Relaxed structures: P-6m2 WN(0001) on R-3m PtCoO2(0001)

1 cell of WN(0001) on 1 of PtCoO2(0001), with [2-1-10] along [1-210]; the film is strained by −1.0% and −1.0% in the plane and +0.9% along its normal. The learned potential PET-MAD placed the film on the substrate, for up to three pairs of terminations. DFT then relaxed up to 6 Å on each side of the interface, with the rest of the substrate held and the rest of the film rigid, and the same atoms of each slab alone.

The interface (2 Co, 4 N, 4 O, 2 Pt and 4 W atoms), relaxed in r2SCAN+rVV10:
16
Lattice="2.8154 0 0 -1.4077 2.4382 0 0 0 35.84" pbc="T T F"
O 1.41 0.813 7.019
Co 0.002 1.625 7.889
O -1.406 2.436 8.886
Pt 1.407 2.437 10.856
O 2.81 0.001 12.859
Co 1.402 0.814 13.823
O -0.006 1.627 14.793
Pt -0.007 1.627 16.904
W 1.395 0.818 19.029
N -0.022 1.636 20.478
W 1.407 0.811 21.916
N 0.017 1.614 23.387
W 1.433 0.795 24.826
N 0.025 1.609 26.21
W 1.433 0.8 27.741
N 0.024 1.614 28.883

The strained slab of P-6m2 WN(0001) alone (4 N and 4 W atoms), relaxed in r2SCAN+rVV10:
8
Lattice="2.8154 0 0 -1.4077 2.4382 0 0 0 23.04" pbc="T T F"
W 1.381 0.818 6.586
N -0.033 1.635 8.025
W 1.387 0.814 9.448
N -0.01 1.621 10.906
W 1.397 0.809 12.352
N -0.011 1.623 13.735
W 1.397 0.813 15.267
N -0.012 1.627 16.409
